Relaxed structures: amorphous Si59Al35Zn6 oxide

A learned potential made each cell by melting and quenching, and DFT then relaxed it at 0 K.

A cell of the glass, with its volume free (Al12O62Si21Zn2), relaxed in r2SCAN+rVV10:
97
Lattice="10.7651 0 0 0 10.7651 0 0 0 10.7651" pbc="T T T"
O 6.154 1.929 0.142
Al 10.64 3.47 0.229
Al 1.895 7.342 0.165
O 8.539 3.127 0.438
Si 0.819 0.367 0.512
Si 4.71 1.321 0.546
Si 9.847 6.188 0.522
O 10.594 9.872 0.732
O 8.13 0.518 0.89
O 10.753 1.731 0.993
O 2.958 8.42 0.966
O 4.675 10.527 0.981
Al 7.583 4.58 1.082
O 0.583 6.48 1.348
O 2.152 0.21 1.403
O 8.798 5.669 1.585
Si 3.327 9.829 1.599
O 4.324 2.267 1.843
Zn 2.57 3.096 1.902
O 0.018 3.953 2.02
Si 7.72 0.144 2.427
O 6.978 9.461 2.43
O 6.665 4.112 2.455
O 2.4 4.876 2.534
Si 0.876 5.299 2.552
Al 10.44 2.344 2.814
Al 5.739 2.702 2.857
O 6.753 1.292 3.027
O 6.677 6.75 2.988
O 9.101 8.138 2.956
O 9.255 10.761 3.138
Si 7.451 8.112 3.215
O 3.442 9.735 3.205
O 1.304 1.955 3.344
O 0.822 9.148 3.325
Si 10.003 9.339 3.598
Al 6.251 5.28 3.896
O 0.213 5.795 3.918
O 9.19 2.645 3.985
O 4.887 3.836 3.981
Si 2.203 9.39 4.207
O 7.327 8.519 4.819
Si 1.812 1.523 4.853
O 3.383 1.992 4.932
O 7.325 4.374 5.009
O 2.728 8.149 5.061
O 1.844 10.694 5.098
Si 3.881 3.487 5.204
Si 8.629 3.482 5.244
O 5.302 6.261 5.248
O 9.842 9.2 5.229
Si 10.378 5.801 5.427
O 2.697 4.487 5.53
O 9.031 6.681 5.474
Si 8.647 8.213 5.692
Al 4.156 7.612 5.836
O 0.844 2.278 5.862
O 9.865 4.326 5.864
O 4.951 3.666 6.498
O 0.685 6.33 6.468
O 8.087 2.571 6.629
Al 5.048 5.431 6.773
Al 2.126 5.518 6.83
O 5.128 8.708 6.782
O 5.702 0.964 7.026
O 3.593 6.411 7.097
O 8.805 0.211 7.172
Al 6.22 2.548 7.189
O 8.274 8.377 7.273
Al 1.113 2.697 7.514
Al 5.188 10.243 7.686
Si 8.958 1.705 7.81
O 2.485 1.736 7.858
Zn 6.355 7.773 8.006
O 1.818 4.308 8.145
Si 8.26 9.795 8.147
O 5.96 5.908 8.204
O 10.319 2.402 8.263
O 6.503 3.458 8.614
O 6.701 9.693 8.644
O 3.723 10.264 8.625
Si 2.81 0.741 9.046
O 8.102 1.463 9.174
O 9.383 9.684 9.259
O 4.178 4.251 9.436
Si 5.765 4.665 9.355
O 1.342 0.419 9.749
Si 2.569 4.495 9.655
O 0.865 8.176 9.817
O 2.519 6 10.119
O 3.667 1.6 10.15
O 10.23 5.016 10.247
Si 10.257 8.826 10.283
Si 7.753 1.768 10.715
O 1.725 3.483 10.658
O 6.459 5.153 10.677
O 9.301 7.595 10.726

A cell of the glass, with its volume free (Al12O62Si21Zn2), relaxed in r2SCAN+rVV10:
97
Lattice="10.8088 0 0 0 10.8088 0 0 0 10.8088" pbc="T T T"
O 9.435 8.699 0.004
Si 8.23 9.715 0.137
Zn 1.836 5.583 0.221
Si 4.318 0.542 0.313
O 0.852 1.635 0.441
O 5.816 0.899 0.799
Al 10.1 4.683 0.976
Al 6.428 5.894 0.973
O 9.309 6.189 1.03
Si 10.104 7.559 0.951
O 6.366 4.136 1.132
O 4.974 6.893 1.148
Si 7.486 3.04 1.187
O 3.299 0.532 1.554
O 8.286 10.216 1.715
O 8.972 3.628 1.836
O 0.86 4.883 1.767
Si 0.902 1.232 1.995
Al 6.654 0.169 2.148
Si 4.67 8.026 2.195
O 10.391 8.326 2.311
O 3.137 8.458 2.297
O 7.467 1.904 2.391
O 5.565 9.432 2.384
O 10.105 1.124 2.519
O 7.142 6.356 2.516
O 1.103 10.463 2.464
Al 10.057 10.016 2.688
Al 2.842 10.108 2.701
O 1.703 2.258 2.879
Al 1.247 3.893 3.144
Al 9.092 2.418 3.203
O 5.166 7.616 3.815
O 6.357 0.175 3.939
O 2.567 4.619 3.911
Si 6.643 6.753 3.948
O 10.441 3.422 4.082
Al 5.329 9.439 4.32
O 3.704 10.296 4.309
O 9.639 9.976 4.391
O 5.735 2.856 4.497
O 7.624 7.806 4.671
O 8.262 1.72 4.781
Si 6.592 1.526 4.854
O 6.166 5.508 4.862
Al 8.992 8.588 5.368
Si 5.563 4.162 5.515
Si 2.513 4.795 5.491
Al 9.335 0.45 5.585
Zn 3.618 0.63 5.746
Si 10.695 3.099 5.729
O 1.909 6.29 5.691
O 10.315 7.596 5.818
O 10.668 1.488 5.937
O 4.03 4.388 5.989
O 1.325 3.769 6.073
O 5.638 9.02 6.111
O 6.1 0.94 6.257
O 9.39 3.732 6.466
Si 0.954 7.323 6.456
O 8.364 10.011 6.466
O 6.63 3.783 6.671
O 1.697 8.805 6.666
Al 6.662 10.268 6.962
O 3.527 1.728 7.136
Al 5.492 7.557 7.214
O 3.949 6.757 7.327
Si 8.055 3.563 7.39
O 7.006 6.813 7.532
O 7.978 2.021 7.978
O 0.768 6.671 7.966
Si 1.662 9.342 8.221
O 2.051 0.058 8.439
O 6.1 10.109 8.549
Si 2.871 1.471 8.568
O 8.197 4.631 8.563
O 0.142 9.056 8.741
Si 7.784 6.19 8.82
O 9.178 7.02 8.874
Si 3.564 7.064 8.88
O 1.812 2.64 8.969
Si 10.684 7.475 9.071
O 5.091 7.824 9.08
O 2.623 8.372 9.076
O 10.174 1.796 9.167
Si 8.605 1.582 9.414
O 8.395 0.05 9.836
O 3.887 1.428 9.837
O 3.189 5.866 9.839
Si 5.596 9.212 9.762
Si 0.539 2.57 9.941
O 7.021 6.227 10.203
O 0.039 4.055 10.328
O 7.984 2.498 10.57
O 0.486 7.139 10.611
O 4.362 9.801 10.585
O 6.837 8.953 10.757

A cell of the glass, with its volume free (Al14O65Si21Zn2), relaxed in r2SCAN+rVV10:
102
Lattice="11.0986 0 0 0 11.0986 0 0 0 11.0986" pbc="T T T"
O 0.482 1.046 0.018
Si 5.745 3.152 0.019
O 2.695 5.969 0.209
O 4.874 4.443 0.338
Al 8.131 4.489 0.387
Al 9.145 8.34 0.598
Zn 5.783 9.841 0.635
O 2.95 0.299 0.754
O 7.325 8.395 0.809
O 0.728 4.28 0.885
O 4.998 7.009 0.9
O 10.641 7.499 0.948
O 9.296 3.347 0.963
O 1.085 9.67 0.955
Si 1.36 0.151 1.093
O 7.399 5.821 1.132
Si 4.104 1.305 1.18
O 6.551 2.719 1.381
Si 6.502 7.099 1.478
O 8.079 0.411 1.613
O 5.455 0.432 1.804
Si 10.546 3.94 1.821
Si 0.196 8.636 1.892
O 9.804 9.471 1.974
Si 6.838 1.36 2.185
O 3.642 2.449 2.207
O 1.007 0.713 2.533
O 9.987 5.308 2.471
O 10.912 2.93 2.994
O 6.255 7.52 3
Al 8.936 10.546 3.036
O 0.865 8.252 3.261
Si 0.083 1.468 3.645
O 7.261 1.911 3.621
O 5.391 3.83 3.602
O 7.72 9.607 3.748
Si 4.092 2.851 3.755
O 8.677 7.132 3.76
O 3.021 10.543 3.835
O 9.874 0.579 3.856
O 7.953 4.525 3.916
Si 9.198 5.599 3.859
Si 7.379 8.068 4.073
Si 6.839 3.412 4.234
Zn 2.358 8.831 4.179
O 4.671 1.449 4.328
O 2.944 3.494 4.653
Si 4.041 0.045 4.889
O 0.785 1.767 5.042
O 10.198 5.451 5.072
O 5.189 10.117 5.328
O 3.527 7.943 5.428
O 6.737 7.816 5.496
Al 1.686 3.04 5.736
O 6.587 3.179 5.775
Al 5.193 8.468 5.904
O 3.368 0.646 6.317
Al 11.066 5.838 6.469
O 1.049 7.265 6.558
O 1.272 10.326 6.612
O 0.946 4.363 6.749
Al 2.848 7.22 6.875
O 1.863 2.187 7.38
Si 6.492 3.359 7.361
O 3.411 5.648 7.366
Al 0.869 8.844 7.412
Si 1.777 0.494 7.489
O 5.02 7.589 7.484
Al 4.452 0.877 7.708
O 6 4.897 7.67
O 9.987 5.988 7.819
O 5.389 2.29 7.929
O 7.992 3.065 7.862
Si 4.872 6.016 7.973
O 5.157 10.38 7.951
O 2.505 8.514 8.186
O 10.444 8.915 8.183
Al 1.182 3.551 8.307
O 7.72 9.116 8.458
O 0.424 0.494 8.555
O 2.973 0.176 8.672
Al 3.714 9.607 8.857
O 10.762 2.932 9.095
Si 9.157 8.863 9.07
Al 6.297 9.814 9.126
Al 8.834 3.136 9.322
Si 9.987 6.061 9.391
O 4.777 6.183 9.572
Si 10.884 1.38 9.704
O 2.075 4.007 9.693
O 0.4 5.97 9.941
O 9.164 7.413 9.925
O 9.224 1.373 9.975
O 9.079 4.846 9.989
O 4.874 9.221 10.136
O 7.117 3.484 10.302
O 6.807 10.962 10.364
O 9.287 9.766 10.498
Si 1.469 5.047 10.771
Al 8.392 0.148 10.928
O 4.71 1.925 10.879
Si 4.289 5.905 11.054

A cell of the glass, with its volume free (Al12O63Si21Zn3), relaxed in r2SCAN+rVV10:
99
Lattice="10.8467 0 0 0 10.8467 0 0 0 10.8467" pbc="T T T"
O 3.504 0.823 0.035
Si 2.707 10.295 0.105
O 9.12 0.8 0.17
O 8.574 3.342 0.221
Al 6.754 6.097 0.231
O 3.782 9.05 0.212
Si 9.76 2.251 0.46
Si 1.638 5.524 0.654
Al 4.964 1.358 0.832
O 2.4 6.851 1.068
Al 4.029 7.434 1.086
O 0.171 5.167 1.283
O 1.709 10.07 1.323
O 4.728 2.962 1.449
O 2.332 4.201 1.505
Zn 9.456 6.645 1.479
O 10.556 8.151 1.617
O 7.501 5.711 1.764
O 5.43 10.838 1.8
O 10.439 2.325 1.908
O 4.517 5.622 2.113
Si 3.897 4.096 2.164
Si 0.673 9.233 2.239
Al 0.704 3.634 2.378
O 7.396 9.105 2.436
O 4.916 8.122 2.535
Si 5.87 9.546 2.653
O 10.588 10.451 2.82
Zn 8.664 10.334 2.858
Si 7.621 5.333 3.346
O 1.467 2.139 3.358
O 1.665 8.645 3.424
O 9.135 6.019 3.546
Al 10.703 1.203 3.621
Al 5.003 6.599 3.579
O 3.557 3.683 3.684
O 7.617 3.781 3.742
O 8.869 1.203 3.784
O 10.809 4.002 3.905
O 3.731 1.057 4.023
O 6.541 6.177 4.165
O 5.618 9.972 4.193
Si 2.808 2.358 4.265
O 0.757 6.367 4.442
Si 10.326 5.395 4.468
Al 7.729 2.256 4.579
O 3.817 6.335 4.771
Si 1.174 7.884 4.751
Si 4.97 0.438 4.863
O 6.094 1.609 5.042
O 0.294 0.523 5.271
O 10.669 8.641 5.252
O 2.523 2.669 5.809
O 9.663 5.225 5.93
O 2.218 7.939 5.982
Si 10.585 10.066 5.993
Si 3.547 6.994 6.193
O 4.281 10.689 6.217
O 8.154 2.433 6.288
O 9.029 10.23 6.371
O 4.773 8 6.525
O 6.538 9.957 6.872
Zn 6.273 2.667 6.983
Si 4.99 9.509 7.083
Si 3.058 2.564 7.343
O 3.239 5.894 7.389
O 4.564 3.02 7.538
Si 10.024 5.339 7.47
O 0.552 9.808 7.452
Si 7.968 9.956 7.539
O 0.642 5.947 7.676
Al 8.882 2.07 7.811
O 2.727 1.103 7.91
O 10.048 3.807 8.108
Al 1.269 0.369 8.224
O 10.732 1.531 8.15
O 1.878 3.428 8.195
O 8.909 6.155 8.25
O 8.123 8.585 8.342
O 8.188 0.442 8.504
Si 2.05 6.123 8.49
O 4.604 9.484 8.617
O 7.578 2.929 8.684
Si 0.457 2.983 8.775
O 2.227 7.652 8.917
Al 0.926 8.727 8.902
Si 8.909 7.472 9.208
O 10.364 8.028 9.513
O 1.623 10.203 9.659
O 1.839 5.281 9.9
Al 5.304 8.917 10.077
Al 7.606 0.362 10.248
Si 7.168 3.241 10.223
O 0.198 2.74 10.346
O 6.333 4.575 10.359
O 6.722 9.793 10.396
O 8.211 6.979 10.569
O 6.469 1.76 10.665
O 5.407 7.227 10.775

A cell of the glass, with its volume free (Al12O62Si21Zn2), relaxed in r2SCAN+rVV10:
97
Lattice="10.9211 0 0 0 10.9211 0 0 0 10.9211" pbc="T T T"
Si 6.805 2.115 0.015
O 6.093 5.831 0.227
O 1.381 5.955 0.193
O 5.889 3.307 0.802
O 3.502 1.954 0.911
O 0.884 8.807 1.037
Si 2.239 9.742 0.995
O 9.345 10.409 1.006
O 7.126 0.945 1.08
O 9.911 7.359 1.095
O 8.078 4.489 1.389
Si 6.488 4.749 1.361
Al 0.749 7.04 1.403
O 10.763 4.256 1.51
O 3.522 6.324 1.469
O 1.696 0.239 1.613
Al 10.156 9.084 1.677
Si 8.588 0.668 1.792
O 9.326 2.107 1.789
O 3.308 8.984 1.901
Si 9.366 3.701 2.049
Si 2.75 1.36 2.161
Al 3.326 7.445 2.749
O 5.864 5.059 2.793
O 1.451 7.15 3.011
O 2.15 2.571 3.096
O 3.65 0.446 3.197
O 8.537 0.156 3.332
O 10.348 9.099 3.503
O 9.212 4.04 3.593
O 4.535 7.043 3.959
Si 5.78 6.033 4.106
O 7.263 6.704 4.24
O 4.494 2.815 4.364
Al 0.419 7.632 4.406
Si 9.441 10.257 4.413
Si 2.91 2.877 4.511
O 9.921 6.727 4.689
Si 3.284 10.915 4.689
O 7.45 2.644 5.022
Si 8.787 3.523 5.042
O 2.193 9.734 4.964
O 2.393 4.281 5.157
O 10.42 0.199 5.279
Si 8.487 6.41 5.299
O 8.338 9.441 5.276
O 2.608 1.411 5.365
Al 5.832 3.187 5.36
O 5.676 5.01 5.406
O 4.618 10.42 5.455
O 10.198 2.963 5.649
O 1.76 7.068 5.563
O 8.429 4.885 5.878
Si 2.03 5.539 6.178
Zn 0.912 0.735 6.303
Al 2.02 8.892 6.522
O 8.103 7.238 6.645
Si 7.899 8.844 6.708
O 0.302 8.627 6.835
O 0.632 5.019 6.855
Si 4.897 9.809 6.937
Si 10.822 3.581 7.01
O 6.339 9.121 6.999
O 5.519 2.964 7.101
O 3.22 5.766 7.236
O 3.75 8.564 7.219
Zn 5.958 4.947 7.35
O 1.12 2.483 7.386
O 1.998 10.455 7.611
O 4.805 0.106 7.949
O 8.876 9.383 7.869
O 9.682 3.464 8.081
Al 4.892 1.784 8.225
Al 3.885 7.036 8.22
Si 10.351 8.766 8.208
O 5.549 6.589 8.502
Si 1.759 2.473 8.925
O 3.388 2.468 8.93
O 7.22 4.894 8.909
O 10.356 7.409 9.036
O 0.097 9.832 9.237
Si 1.539 10.521 9.195
Al 8.662 3.982 9.315
O 1.261 1.127 9.61
O 1.158 3.696 9.695
Si 6.647 6.251 9.671
O 3.232 7.129 9.795
O 5.574 1.914 9.868
O 7.752 7.348 9.951
O 8.106 2.614 10.199
O 9.652 5.151 10.2
Al 9.37 6.902 10.335
O 2.562 9.93 10.319
O 3.698 4.577 10.458
Al 4.216 2.956 10.663
Al 0.284 4.597 10.81
Si 3.091 5.979 10.905

A cell of the glass, with its volume free (Al12O62Si21Zn2), relaxed in r2SCAN+rVV10:
97
Lattice="11.052 0 0 0 11.052 0 0 0 11.052" pbc="T T T"
O 9.551 1.503 0.065
O 1.07 10.147 0.289
O 4.06 5.928 0.61
O 5.1 3.475 0.799
O 1.502 5.776 0.788
O 0.86 2.551 0.854
O 3.429 1.359 0.986
O 9.12 6.71 0.994
O 9.804 3.94 1.059
Al 8.484 5.03 1.145
Si 10.267 2.397 1.174
O 2.559 8.193 1.178
Si 2.829 6.628 1.416
Al 1.554 4.077 1.502
Si 1.309 9.193 1.521
Zn 7.255 10.077 1.496
O 7.482 2.197 1.619
Si 4.246 2.48 1.764
O 0.02 8.256 1.886
Si 9.637 7.674 2.168
O 3.124 3.56 2.388
O 8.386 8.8 2.391
O 10.215 1.781 2.682
O 7.712 4.866 2.672
Si 6.796 1.666 2.931
O 5.195 1.925 2.925
O 1.526 10.052 2.867
O 2.983 6.323 2.976
O 0.88 4.477 3.06
O 6.883 0.013 3.181
Al 3.633 4.837 3.539
O 6.67 7.025 3.611
O 5.287 4.738 3.703
O 9.372 7.163 3.722
Si 6.731 5.388 3.807
Si 7.936 7.984 3.852
O 7.509 2.332 4.237
Al 10.539 1.782 4.327
Si 1.208 10.006 4.427
Si 1.056 4.38 4.635
O 10.902 10.974 4.782
Al 6.521 10.369 4.852
O 2.78 4.198 5.013
O 0.91 8.536 4.991
O 7.6 9.034 4.963
O 0.379 3.016 5.128
O 4.824 10.269 5.121
O 2.325 10.924 5.085
O 0.703 5.794 5.303
O 4.072 1.837 5.413
O 7.166 5.175 5.384
Si 3.771 0.253 5.681
Si 7.731 1.794 5.749
O 9.387 1.436 5.766
Si 0.855 7.241 6.024
O 6.977 0.457 6.057
Si 3.64 3.23 6.157
Si 10.314 0.147 6.382
O 4.981 4.061 6.543
Si 6.6 4.362 6.661
O 7.406 2.955 6.772
O 2.279 7.266 6.794
O 9.39 10.017 6.904
O 10.709 7.446 7.046
O 0.489 0.681 7.201
O 3.422 0.174 7.309
O 2.594 2.861 7.295
Al 1.995 1.311 7.83
O 7.028 5.052 8.067
O 4.314 8.343 8.07
Si 2.863 7.676 8.251
Si 8.978 9.528 8.44
Al 3.809 9.973 8.531
Al 10.28 6.941 8.64
O 7.509 10.146 8.71
O 8.774 7.899 8.797
O 2.162 9.196 8.788
O 10.816 5.411 9.242
O 2.594 6.512 9.316
O 10.19 10.099 9.298
O 2.025 1.029 9.498
Si 6.751 4.418 9.556
O 5.122 4.614 9.598
O 5.001 10.531 9.606
O 7.265 2.934 9.832
Al 0.677 9.479 9.791
O 0.268 7.758 9.921
Si 6.493 10.152 9.98
Al 1.07 6.154 10.106
Zn 7.787 7.319 10.461
O 7.472 5.384 10.694
O 2.744 3.734 10.788
Al 2.239 1.928 10.904
Si 4.213 4.479 10.908
O 6.74 8.834 10.943
O 7.038 0.235 11.03
Al 7.837 1.801 11.008
